Relaxed crystal structures

PdCd (P4/mmm), relaxed in PBE:
{"group": "P4/mmm", "cell": {"a": 3.062, "c": 3.725}, "sites": [["Pd", "1a", 0, 0, 0], ["Cd", "1d", 0.5, 0.5, 0.5]]}

VPt (P4/mmm), relaxed in PBE:
{"group": "P4/mmm", "cell": {"a": 2.703, "c": 3.909}, "sites": [["Pt", "1a", 0, 0, 0], ["V", "1d", 0.5, 0.5, 0.5]]}

PtBe (P4/mmm), relaxed in PBE:
{"group": "P4/mmm", "cell": {"a": 2.799, "c": 2.951}, "sites": [["Pt", "1a", 0, 0, 0], ["Be", "1d", 0.5, 0.5, 0.5]]}

WIr (P4/mmm), relaxed in PBE:
{"group": "P4/mmm", "cell": {"a": 2.776, "c": 3.932}, "sites": [["Ir", "1a", 0, 0, 0], ["W", "1d", 0.5, 0.5, 0.5]]}

WPt (P4/mmm), relaxed in PBE:
{"group": "P4/mmm", "cell": {"a": 2.74, "c": 4.15}, "sites": [["Pt", "1a", 0, 0, 0], ["W", "1d", 0.5, 0.5, 0.5]]}

TaIr (P4/mmm), relaxed in PBE:
{"group": "P4/mmm", "cell": {"a": 2.883, "c": 3.874}, "sites": [["Ir", "1a", 0, 0, 0], ["Ta", "1d", 0.5, 0.5, 0.5]]}
